Relaxed crystal structures

NaErTi2O6 (Pmc21), relaxed in r2SCAN:
{"group": "Pmc2_1", "cell": {"a": 7.633, "b": 5.268, "c": 5.43}, "sites": [["Er", "2a", 0, 0.736, 0.065], ["Na", "2b", 0.5, 0.7464, 0.9793], ["Ti", "4c", 0.2587, 0.2381, 0.0174], ["O", "2a", 0, 0.848, 0.4677], ["O", "2b", 0.5, 0.6846, 0.5237], ["O", "4c", 0.1885, 0.4525, 0.2865], ["O", "4c", 0.2741, 0.0625, 0.6883]]}

Ti4SnO10 (P-421m), relaxed in r2SCAN:
{"group": "P-42_1m", "cell": {"a": 4.627, "c": 15.057}, "sites": [["Sn", "2c", 0, 0.5, 0.0529], ["Ti", "2c", 0, 0.5, 0.2559], ["Ti", "2c", 0, 0.5, 0.4511], ["Ti", "2c", 0, 0.5, 0.6465], ["Ti", "2c", 0, 0.5, 0.8413], ["O", "4e", 0.309, 0.809, 0.0561], ["O", "4e", 0.3053, 0.8053, 0.2555], ["O", "4e", 0.305, 0.805, 0.451], ["O", "4e", 0.305, 0.805, 0.6463], ["O", "4e", 0.3007, 0.8007, 0.8401]]}
